Relaxed structures from a DFT study of P on Nb's site at the top of the slip by 1/2[1-11] on (110) in Nb (Im-3m)

They can include metastable forms and reference structures, such as a clean host or a free molecule. Learned potentials proposed many of the starting structures, and made any amorphous part.

A guest at one site (Nb107P), relaxed in r2SCAN with the slip held:
108
Lattice="7.6295 -5.3949 0 1.9074 10.7897 0 -1.4305 0 21.1812" pbc="T T T"
Nb 5.719 -4.044 1.079
Nb 1.92 -1.354 1.081
Nb 4.774 -1.353 1.091
Nb 7.626 -1.352 1.093
Nb 0.963 1.343 1.071
Nb 3.819 1.342 1.094
Nb 6.67 1.348 1.106
Nb 8.582 4.044 1.078
Nb 2.857 4.05 1.102
Nb 5.711 4.059 1.101
Nb 1.907 6.744 1.102
Nb 4.767 6.752 1.102
Nb 0.008 -0.003 3.404
Nb 2.866 -0.005 3.446
Nb 1.927 2.718 3.407
Nb 4.762 2.702 3.446
Nb 7.601 2.68 3.405
Nb 0.945 5.397 3.445
Nb 6.675 5.4 3.442
Nb 2.846 8.109 3.448
Nb 3.823 -2.7 3.454
Nb 6.704 -2.721 3.451
Nb 5.73 -0.029 3.468
Nb 3.798 5.426 3.465
Nb 1.004 1.339 5.74
Nb 8.54 4.046 5.718
Nb 5.76 -4.062 5.767
Nb 4.8 -1.378 5.798
Nb 7.663 -1.37 5.782
Nb 1.883 -1.34 5.769
Nb 3.843 1.344 5.774
Nb 6.669 1.33 5.784
Nb 2.854 4.075 5.779
Nb 5.684 4.055 5.766
Nb 1.868 6.767 5.781
Nb 4.743 6.772 5.803
P -0.02 -0.039 7.821
Nb 2.818 0.015 8.048
Nb 6.705 5.385 8.037
Nb 6.814 -2.919 8.123
Nb 3.826 -2.7 8.092
Nb 5.755 -0.1 8.146
Nb 1.971 2.735 8.121
Nb 4.762 2.709 8.111
Nb 7.582 2.696 8.116
Nb 3.769 5.506 8.141
Nb 2.755 8.28 8.119
Nb 0.947 5.407 8.16
Nb 1.34 0.002 10.369
Nb 8.175 5.409 10.373
Nb 5.256 -2.646 10.535
Nb 4.275 8.057 10.533
Nb 4.228 0.005 10.552
Nb 7.125 0.063 10.638
Nb 3.346 2.668 10.63
Nb 6.199 2.714 10.626
Nb 0.464 2.81 10.618
Nb 2.43 5.321 10.638
Nb 5.312 5.385 10.554
Nb 1.441 7.976 10.613
Nb -0.495 1.339 12.842
Nb 2.393 9.451 12.839
Nb 3.315 -1.348 12.884
Nb 6.172 -1.336 12.93
Nb 2.365 1.331 12.904
Nb 1.428 4.037 12.941
Nb 7.172 4.06 12.903
Nb 0.487 6.747 12.943
Nb 3.364 6.735 12.93
Nb 6.213 6.75 12.887
Nb 5.233 1.356 12.957
Nb 4.316 4.038 12.956
Nb 5.238 -2.699 15.216
Nb 1.417 0.008 15.204
Nb 4.274 0.009 15.238
Nb 0.469 2.697 15.23
Nb 5.265 5.392 15.237
Nb 8.115 5.389 15.201
Nb 1.439 8.089 15.231
Nb 4.289 8.098 15.216
Nb 7.144 -0.001 15.264
Nb 3.342 2.698 15.273
Nb 6.205 2.697 15.269
Nb 2.396 5.386 15.266
Nb 3.331 -1.341 17.569
Nb 6.188 -1.344 17.589
Nb -0.478 1.349 17.564
Nb 2.377 1.36 17.586
Nb 5.242 1.354 17.614
Nb 1.422 4.047 17.6
Nb 4.296 4.048 17.614
Nb 7.166 4.035 17.585
Nb 0.483 6.736 17.602
Nb 3.343 6.738 17.592
Nb 6.203 6.739 17.571
Nb 2.39 9.438 17.564
Nb 5.245 -2.701 19.91
Nb 1.433 0.003 19.912
Nb 4.286 -0.002 19.938
Nb 7.146 0 19.939
Nb 0.469 2.699 19.927
Nb 3.332 2.701 19.948
Nb 6.201 2.698 19.943
Nb 2.384 5.4 19.949
Nb 5.25 5.394 19.93
Nb 8.111 5.389 19.908
Nb 1.437 8.091 19.924
Nb 4.298 8.092 19.919

A guest at one site (Nb107P), relaxed in r2SCAN with the slip held:
108
Lattice="7.6295 -5.3949 0 1.9074 10.7897 0 -1.4305 0 21.1812" pbc="T T T"
Nb 5.736 -4.052 1.118
Nb 4.768 -1.351 1.099
Nb 7.63 -1.357 1.103
Nb 1.908 -1.34 1.115
Nb 0.957 1.349 1.102
Nb 6.666 1.342 1.092
Nb 3.8 1.352 1.109
Nb 5.72 4.049 1.087
Nb 8.576 4.028 1.071
Nb 2.868 4.065 1.062
Nb 1.907 6.743 1.078
Nb 4.777 6.751 1.099
Nb 0.005 -0.004 3.443
Nb 1.906 2.703 3.426
Nb 4.767 2.7 3.43
Nb 7.641 2.708 3.434
Nb 0.949 5.392 3.421
Nb 3.801 5.385 3.433
Nb 6.678 5.391 3.437
Nb 2.864 8.098 3.43
Nb 3.817 -2.694 3.461
Nb 6.703 -2.723 3.466
Nb 2.836 0.026 3.468
Nb 5.716 -0.009 3.452
P 0.971 1.375 5.614
Nb 7.624 -1.39 5.75
Nb 6.698 1.364 5.738
Nb 2.83 4.004 5.739
Nb 5.719 4.045 5.735
Nb 8.601 4.07 5.746
Nb 1.909 6.74 5.739
Nb 4.744 6.724 5.743
Nb 5.747 -4.048 5.759
Nb 1.905 -1.303 5.752
Nb 4.769 -1.348 5.751
Nb 3.795 1.346 5.752
Nb 0.033 0.007 8.025
Nb 1.877 2.683 8.038
Nb 3.81 -2.697 8.059
Nb 6.659 -2.693 8.089
Nb 2.88 -0.01 8.088
Nb 5.73 0.004 8.059
Nb 4.769 2.693 8.075
Nb 7.651 2.717 8.069
Nb 0.95 5.376 8.084
Nb 3.791 5.379 8.068
Nb 6.673 5.405 8.076
Nb 2.864 8.11 8.082
Nb 1.407 -0.014 10.541
Nb 0.49 2.718 10.547
Nb 5.247 -2.699 10.58
Nb 4.282 0.007 10.576
Nb 7.14 0.013 10.579
Nb 3.338 2.706 10.573
Nb 6.198 2.697 10.577
Nb 2.384 5.391 10.581
Nb 5.257 5.386 10.576
Nb 8.112 5.391 10.571
Nb 1.435 8.088 10.581
Nb 4.302 8.078 10.577
Nb 3.335 -1.347 12.924
Nb 6.194 -1.344 12.926
Nb 2.369 1.347 12.923
Nb -0.471 1.351 12.923
Nb 5.229 1.352 12.924
Nb 1.429 4.049 12.919
Nb 7.158 4.04 12.926
Nb 4.293 4.053 12.925
Nb 0.476 6.74 12.923
Nb 3.348 6.742 12.924
Nb 6.216 6.743 12.929
Nb 2.387 9.435 12.924
Nb 5.25 -2.697 15.248
Nb 1.429 -0.003 15.247
Nb 4.28 0.004 15.245
Nb 7.143 0.005 15.237
Nb 0.473 2.702 15.242
Nb 3.332 2.705 15.242
Nb 6.195 2.699 15.247
Nb 2.387 5.397 15.241
Nb 8.115 5.387 15.247
Nb 1.433 8.084 15.248
Nb 4.3 8.088 15.247
Nb 5.255 5.393 15.25
Nb 3.339 -1.347 17.603
Nb 6.197 -1.347 17.586
Nb -0.477 1.344 17.6
Nb 5.233 1.347 17.591
Nb 2.375 1.355 17.59
Nb 7.157 4.038 17.596
Nb 1.426 4.055 17.587
Nb 4.291 4.051 17.595
Nb 0.475 6.741 17.587
Nb 3.348 6.748 17.597
Nb 6.208 6.742 17.599
Nb 2.39 9.433 17.598
Nb 5.249 -2.701 19.942
Nb 1.431 0.001 19.942
Nb 4.285 0.002 19.937
Nb 7.142 -0.001 19.927
Nb 0.48 2.704 19.93
Nb 3.334 2.701 19.932
Nb 6.194 2.694 19.929
Nb 2.386 5.4 19.93
Nb 5.252 5.399 19.94
Nb 8.109 5.385 19.938
Nb 1.432 8.088 19.937
Nb 4.297 8.093 19.947

A guest at one site (Nb107P), relaxed in r2SCAN with the slip held:
108
Lattice="7.6295 -5.3949 0 1.9074 10.7897 0 -1.4305 0 21.1812" pbc="T T T"
Nb 5.74 -4.055 1.107
Nb 4.767 -1.352 1.115
Nb 7.629 -1.351 1.092
Nb 1.895 -1.344 1.108
Nb 0.944 1.329 1.123
Nb 3.809 1.347 1.094
Nb 6.684 1.368 1.094
Nb 2.846 4.031 1.093
Nb 5.725 4.049 1.096
Nb 8.598 4.065 1.122
Nb 1.906 6.747 1.092
Nb 4.771 6.746 1.115
Nb 3.814 -2.698 3.418
Nb 6.694 -2.733 3.417
P -0.007 -0.008 3.414
Nb 2.819 0.003 3.418
Nb 5.736 0.015 3.419
Nb 1.899 2.682 3.421
Nb 4.771 2.697 3.423
Nb 7.643 2.719 3.422
Nb 0.955 5.396 3.423
Nb 3.802 5.38 3.418
Nb 6.714 5.393 3.421
Nb 2.845 8.127 3.419
Nb 5.735 -4.055 5.709
Nb 4.777 -1.351 5.699
Nb 7.637 -1.359 5.728
Nb 1.892 -1.339 5.714
Nb 0.943 1.327 5.697
Nb 3.812 1.345 5.726
Nb 6.689 1.365 5.725
Nb 2.85 4.028 5.727
Nb 5.725 4.049 5.728
Nb 8.591 4.07 5.705
Nb 4.761 6.747 5.701
Nb 1.9 6.754 5.731
Nb 6.686 5.404 8.049
Nb 3.815 -2.698 8.058
Nb 6.694 -2.704 8.056
Nb 0.001 0 8.061
Nb 2.853 -0.01 8.051
Nb 5.724 -0.012 8.063
Nb 1.921 2.697 8.091
Nb 4.769 2.697 8.076
Nb 7.614 2.7 8.092
Nb 0.953 5.397 8.079
Nb 3.815 5.407 8.063
Nb 2.84 8.096 8.057
Nb 5.241 -2.694 10.567
Nb 1.427 0.003 10.577
Nb 4.286 0.005 10.569
Nb 7.148 -0.003 10.58
Nb 0.47 2.698 10.581
Nb 3.341 2.7 10.586
Nb 6.201 2.693 10.584
Nb 2.391 5.393 10.579
Nb 5.252 5.393 10.569
Nb 8.104 5.393 10.575
Nb 1.438 8.09 10.584
Nb 4.293 8.093 10.564
Nb 3.334 -1.347 12.928
Nb 6.191 -1.345 12.927
Nb 5.244 1.348 12.927
Nb -0.483 1.351 12.929
Nb 2.379 1.35 12.927
Nb 1.43 4.047 12.93
Nb 4.294 4.048 12.929
Nb 7.159 4.044 12.932
Nb 0.482 6.739 12.931
Nb 3.346 6.742 12.927
Nb 6.199 6.744 12.927
Nb 2.388 9.439 12.927
Nb 5.242 -2.694 15.248
Nb 1.423 0.003 15.247
Nb 4.284 0.001 15.25
Nb 0.473 2.705 15.248
Nb 3.338 2.699 15.249
Nb 7.152 0.002 15.251
Nb 6.203 2.693 15.252
Nb 2.391 5.393 15.255
Nb 5.252 5.391 15.251
Nb 8.105 5.394 15.253
Nb 1.435 8.088 15.251
Nb 4.294 8.09 15.254
Nb 3.336 -1.348 17.601
Nb 6.192 -1.348 17.603
Nb 2.381 1.344 17.601
Nb -0.474 1.355 17.596
Nb 5.243 1.351 17.603
Nb 1.429 4.044 17.604
Nb 7.153 4.042 17.604
Nb 4.294 4.051 17.604
Nb 0.481 6.744 17.605
Nb 3.342 6.742 17.603
Nb 6.201 6.745 17.608
Nb 2.386 9.438 17.609
Nb 4.283 -0.003 19.949
Nb 7.146 0.002 19.934
Nb 0.481 2.705 19.922
Nb 3.335 2.7 19.932
Nb 6.192 2.693 19.923
Nb 4.295 8.088 19.942
Nb 5.257 -2.705 19.957
Nb 1.418 0.004 19.956
Nb 2.388 5.4 19.95
Nb 5.262 5.389 19.959
Nb 8.111 5.395 19.952
Nb 1.423 8.098 19.958

A guest at one site (Nb107P), relaxed in r2SCAN with the slip held:
108
Lattice="7.6295 -5.3949 0 1.9074 10.7897 0 -1.4305 0 21.1812" pbc="T T T"
Nb 5.759 -4.044 1.078
Nb 7.645 -1.381 1.074
Nb 1.89 -1.316 1.077
Nb 4.769 -1.348 1.08
Nb 3.779 1.348 1.074
P 0.957 1.354 1.11
Nb 6.69 1.364 1.079
Nb 2.845 4.024 1.082
Nb 5.722 4.046 1.078
Nb 8.597 4.064 1.082
Nb 1.906 6.741 1.078
Nb 4.754 6.727 1.079
Nb 3.815 -2.693 3.387
Nb 6.688 -2.707 3.389
Nb 0.007 0.015 3.381
Nb 2.844 0.012 3.388
Nb 5.721 -0.003 3.385
Nb 1.897 2.68 3.386
Nb 4.767 2.696 3.408
Nb 7.643 2.712 3.409
Nb 0.954 5.389 3.41
Nb 3.806 5.379 3.407
Nb 6.681 5.397 3.409
Nb 2.861 8.097 3.41
Nb 5.734 -4.051 5.71
Nb 7.632 -1.358 5.708
Nb 1.902 -1.34 5.71
Nb 4.766 -1.349 5.723
Nb 0.95 1.35 5.712
Nb 6.672 1.343 5.717
Nb 3.804 1.356 5.707
Nb 5.724 4.046 5.731
Nb 8.58 4.039 5.743
Nb 2.866 4.054 5.742
Nb 1.909 6.742 5.731
Nb 4.775 6.747 5.717
Nb 3.818 -2.695 8.076
Nb 6.68 -2.702 8.069
Nb 0.001 -0.009 8.076
Nb 2.859 0.004 8.067
Nb 5.714 -0.005 8.075
Nb 1.908 2.709 8.075
Nb 4.767 2.697 8.075
Nb 7.628 2.697 8.075
Nb 0.944 5.4 8.072
Nb 3.818 5.396 8.076
Nb 6.678 5.393 8.076
Nb 2.869 8.088 8.074
Nb 5.247 -2.694 10.581
Nb 1.431 -0.001 10.583
Nb 4.283 0 10.583
Nb 7.147 0.004 10.579
Nb 0.471 2.703 10.583
Nb 3.336 2.699 10.583
Nb 6.197 2.697 10.584
Nb 2.386 5.394 10.579
Nb 5.253 5.392 10.584
Nb 8.113 5.394 10.588
Nb 1.432 8.089 10.581
Nb 4.296 8.087 10.582
Nb 3.337 -1.349 12.941
Nb 6.197 -1.348 12.934
Nb -0.476 1.35 12.941
Nb 5.237 1.346 12.933
Nb 2.378 1.351 12.932
Nb 4.292 4.048 12.931
Nb 7.157 4.041 12.934
Nb 1.428 4.052 12.929
Nb 0.476 6.742 12.93
Nb 3.345 6.746 12.934
Nb 6.206 6.742 12.935
Nb 2.387 9.439 12.935
Nb 5.248 -2.699 15.268
Nb 1.431 -0.003 15.265
Nb 4.289 0.003 15.257
Nb 7.145 0.001 15.256
Nb 0.48 2.704 15.256
Nb 3.335 2.7 15.256
Nb 6.195 2.698 15.255
Nb 2.384 5.396 15.255
Nb 5.25 5.398 15.259
Nb 8.107 5.387 15.261
Nb 1.433 8.088 15.259
Nb 4.296 8.089 15.259
Nb 3.342 -1.351 17.605
Nb 6.208 -1.357 17.624
Nb -0.471 1.346 17.621
Nb 5.234 1.348 17.611
Nb 2.368 1.354 17.624
Nb 4.288 4.049 17.597
Nb 7.148 4.038 17.59
Nb 1.432 4.054 17.587
Nb 0.472 6.744 17.595
Nb 3.342 6.749 17.611
Nb 6.218 6.736 17.626
Nb 2.379 9.449 17.623
Nb 7.151 -0.003 19.935
Nb 3.332 2.697 19.938
Nb 6.206 2.718 19.941
Nb 2.369 5.379 19.939
Nb 5.248 5.398 19.94
Nb 1.429 8.098 19.936
Nb 5.258 -2.705 19.955
Nb 1.424 0.003 19.956
Nb 4.291 -0.002 19.962
Nb 0.465 2.672 19.976
Nb 8.125 5.417 19.976
Nb 4.293 8.092 19.964

A guest at one site (Nb107P), relaxed in r2SCAN with the slip held:
108
Lattice="7.6295 -5.3949 0 1.9074 10.7897 0 -1.4305 0 21.1812" pbc="T T T"
Nb 5.724 -4.042 1.045
Nb 7.629 -1.353 1.041
Nb 1.919 -1.328 1.034
Nb 4.757 -1.34 1.047
Nb 0.965 1.342 1.045
Nb 3.802 1.328 1.036
Nb 6.676 1.345 1.066
Nb 2.859 4.043 1.068
Nb 5.708 4.025 1.066
Nb 8.584 4.048 1.067
Nb 4.769 6.748 1.07
Nb 1.922 6.763 1.066
Nb 3.805 -2.69 3.391
Nb 6.675 -2.698 3.407
Nb 0.014 -0.005 3.391
Nb 2.859 -0.001 3.392
Nb 5.708 0.004 3.389
Nb 1.915 2.691 3.39
Nb 4.772 2.704 3.423
Nb 7.631 2.697 3.418
Nb 0.949 5.391 3.402
Nb 3.816 5.396 3.416
Nb 6.681 5.398 3.403
Nb 2.859 8.086 3.424
Nb 5.723 -4.048 5.731
Nb 1.906 -1.351 5.73
Nb 4.767 -1.35 5.719
Nb 7.627 -1.348 5.728
Nb 6.674 1.345 5.727
Nb 0.952 1.351 5.721
Nb 3.814 1.351 5.727
Nb 2.859 4.046 5.728
Nb 5.723 4.046 5.73
Nb 8.586 4.049 5.732
Nb 1.909 6.744 5.732
Nb 4.774 6.745 5.731
Nb 3.815 -2.698 8.084
Nb 6.673 -2.695 8.078
Nb 0.007 -0.002 8.084
Nb 2.862 0 8.08
Nb 5.717 0.005 8.079
Nb 1.903 2.698 8.079
Nb 4.767 2.699 8.08
Nb 7.629 2.699 8.083
Nb 0.949 5.395 8.079
Nb 3.817 5.391 8.084
Nb 6.683 5.396 8.084
Nb 2.863 8.086 8.084
Nb 5.248 -2.7 10.593
Nb 1.429 0 10.591
Nb 4.284 0.002 10.587
Nb 7.146 -0.001 10.587
Nb 0.476 2.698 10.586
Nb 3.336 2.704 10.587
Nb 6.2 2.696 10.588
Nb 2.382 5.398 10.587
Nb 5.25 5.395 10.592
Nb 8.112 5.389 10.592
Nb 1.432 8.091 10.591
Nb 4.296 8.092 10.592
Nb 3.34 -1.351 12.95
Nb 6.198 -1.347 12.94
Nb 5.243 1.346 12.939
Nb 2.385 1.351 12.941
Nb 1.425 4.045 12.94
Nb 4.29 4.046 12.939
Nb 7.155 4.05 12.944
Nb 0.476 6.744 12.941
Nb 3.34 6.743 12.943
Nb 6.202 6.743 12.943
Nb 2.385 9.438 12.943
Nb -0.475 1.35 12.952
Nb 3.34 2.704 15.247
Nb 1.427 8.086 15.248
Nb 5.246 -2.697 15.264
Nb 1.432 0.001 15.279
Nb 4.278 0.005 15.28
Nb 7.147 -0.004 15.268
Nb 0.487 2.69 15.28
Nb 6.197 2.698 15.253
Nb 2.383 5.394 15.255
Nb 5.25 5.398 15.269
Nb 8.12 5.391 15.282
Nb 4.284 8.098 15.281
Nb 6.198 -1.353 17.626
Nb 3.326 -1.342 17.626
Nb -0.466 1.34 17.623
Nb 2.373 1.328 17.637
Nb 5.245 1.346 17.604
Nb 1.43 4.042 17.601
Nb 4.277 4.026 17.605
Nb 7.153 4.05 17.604
Nb 3.34 6.747 17.603
Nb 6.2 6.748 17.629
Nb 0.491 6.765 17.605
Nb 2.397 9.461 17.635
Nb 5.245 -2.697 19.926
P 1.431 0 19.926
Nb 4.259 0.001 19.923
Nb 7.167 0.016 19.924
Nb 0.494 2.667 19.925
Nb 3.324 2.674 19.926
Nb 6.199 2.697 19.926
Nb 2.384 5.395 19.926
Nb 5.231 5.379 19.928
Nb 8.139 5.394 19.929
Nb 1.445 8.115 19.926
Nb 4.275 8.122 19.927
